Relaxed structures: AlCl2Br

In AlCl2Br, every Cl atom was replaced by H, F or I. Each began in the structure of AlCl2Br, and the atoms and the lattice relaxed within its symmetry.

AlCl2Br (C2/m), relaxed in HSE06+D3 (VASP):
{"group": "C2/m", "cell": {"a": 11.92, "b": 7.381, "c": 7.32, "beta": 125.39}, "sites": [["Al", "4i", 0.153, 0, 0.2201], ["Br", "4i", 0.1865, 0, 0.5546], ["Cl", "4g", 0, 0.2176, 0], ["Cl", "4i", 0.1823, 0.5, 0.8045]]}

AlCl2Br (C2/m), relaxed in rev-vdW-DF2 (VASP):
{"group": "C2/m", "cell": {"a": 11.707, "b": 6.956, "c": 7.128, "beta": 125.09}, "sites": [["Al", "4i", 0.1571, 0, 0.2265], ["Br", "4i", 0.1881, 0, 0.5706], ["Cl", "4g", 0, 0.2316, 0], ["Cl", "4i", 0.1743, 0.5, 0.8005]]}

AlCl2Br (C2/m), relaxed in r2SCAN+D3(BJ) (VASP):
{"group": "C2/m", "cell": {"a": 11.746, "b": 6.954, "c": 7.142, "beta": 125.16}, "sites": [["Al", "4i", 0.1553, 0, 0.2232], ["Br", "4i", 0.1886, 0, 0.5659], ["Cl", "4g", 0, 0.2302, 0], ["Cl", "4i", 0.1784, 0.5, 0.8047]]}

AlCl2Br (C2/m), relaxed in LDA (SIESTA) (doubtful: it relaxed to a cell whose proportions differ from the given one's by over 8%):
{"group": "C2/m", "cell": {"a": 11.527, "b": 6.429, "c": 6.953, "beta": 125.63}, "sites": [["Al", "4i", 0.1637, 0, 0.2339], ["Br", "4i", 0.1897, 0, 0.5833], ["Cl", "4g", 0, 0.2471, 0], ["Cl", "4i", 0.168, 0.5, 0.8017]]}

AlH2Br (C2/m), unstable to distortion according to a learned potential, relaxed in HSE06+D3 (VASP):
{"group": "C2/m", "cell": {"a": 9.996, "b": 6.313, "c": 6.658, "beta": 124.41}, "sites": [["Al", "4i", 0.1544, 0, 0.1025], ["Br", "4i", 0.2107, 0, 0.8134], ["H", "4g", 0, 0.1819, 0], ["H", "4i", 0.2203, 0.5, 0.616]]}

AlH2Br (C2/m), unstable to distortion according to a learned potential, relaxed in rev-vdW-DF2 (VASP) (doubtful: it relaxed to a cell whose proportions differ from the given one's by over 8%):
{"group": "C2/m", "cell": {"a": 9.88, "b": 6.43, "c": 6.508, "beta": 128.64}, "sites": [["Al", "4i", 0.1655, 0, 0.1216], ["Br", "4i", 0.2194, 0, 0.8231], ["H", "4g", 0, 0.1789, 0], ["H", "4i", 0.1932, 0.5, 0.5698]]}

AlH2Br (C2/m), unstable to distortion according to a learned potential, relaxed in r2SCAN+D3(BJ) (VASP):
{"group": "C2/m", "cell": {"a": 9.901, "b": 6.366, "c": 6.536, "beta": 127.46}, "sites": [["Al", "4i", 0.1612, 0, 0.1146], ["Br", "4i", 0.2161, 0, 0.8209], ["H", "4g", 0, 0.1789, 0], ["H", "4i", 0.2031, 0.5, 0.586]]}

AlF2Br (C2/m), unstable to distortion according to a learned potential, relaxed in HSE06+D3 (VASP):
{"group": "C2/m", "cell": {"a": 10.734, "b": 6.498, "c": 6.556, "beta": 126.95}, "sites": [["Al", "4i", 0.1546, 0, 0.2149], ["Br", "4i", 0.2087, 0, 0.6021], ["F", "4g", 0, 0.1769, 0], ["F", "4i", 0.2127, 0.5, 0.834]]}

AlF2Br (C2/m), unstable to distortion according to a learned potential, relaxed in rev-vdW-DF2 (VASP):
{"group": "C2/m", "cell": {"a": 10.37, "b": 6.191, "c": 6.461, "beta": 125.76}, "sites": [["Al", "4i", 0.1593, 0, 0.216], ["Br", "4i", 0.2071, 0, 0.6063], ["F", "4g", 0, 0.1872, 0], ["F", "4i", 0.2012, 0.5, 0.8346]]}

AlF2Br (C2/m), unstable to distortion according to a learned potential, relaxed in r2SCAN+D3(BJ) (VASP):
{"group": "C2/m", "cell": {"a": 10.484, "b": 6.104, "c": 6.421, "beta": 125.84}, "sites": [["Al", "4i", 0.1562, 0, 0.2137], ["Br", "4i", 0.2053, 0, 0.6052], ["F", "4g", 0, 0.1879, 0], ["F", "4i", 0.2083, 0.5, 0.8392]]}

AlI2Br (C2/m), relaxed in HSE06+D3 (VASP):
{"group": "C2/m", "cell": {"a": 13.139, "b": 8.283, "c": 7.627, "beta": 120.31}, "sites": [["Al", "4i", 0.149, 0, 0.0551], ["Br", "4i", 0.1842, 0, 0.7951], ["I", "4g", 0, 0.2362, 0], ["I", "4i", 0.1813, 0.5, 0.5962]]}

AlI2Br (C2/m), relaxed in rev-vdW-DF2 (VASP):
{"group": "C2/m", "cell": {"a": 12.839, "b": 8.02, "c": 7.193, "beta": 118.98}, "sites": [["Al", "4i", 0.1493, 0, 0.0416], ["Br", "4i", 0.1807, 0, 0.7567], ["I", "4g", 0, 0.2467, 0], ["I", "4i", 0.1715, 0.5, 0.6013]]}

AlI2Br (C2/m), relaxed in r2SCAN+D3(BJ) (VASP):
{"group": "C2/m", "cell": {"a": 12.9, "b": 7.979, "c": 7.448, "beta": 119.59}, "sites": [["Al", "4i", 0.1517, 0, 0.0584], ["Br", "4i", 0.1906, 0, 0.7945], ["I", "4g", 0, 0.2453, 0], ["I", "4i", 0.1776, 0.5, 0.5876]]}

AlI2Br (C2/m), relaxed in LDA (SIESTA):
{"group": "C2/m", "cell": {"a": 12.44, "b": 7.577, "c": 7.191, "beta": 118.36}, "sites": [["Al", "4i", 0.1586, 0, 0.0643], ["Br", "4i", 0.202, 0, 0.7904], ["I", "4g", 0, 0.2548, 0], ["I", "4i", 0.1687, 0.5, 0.574]]}
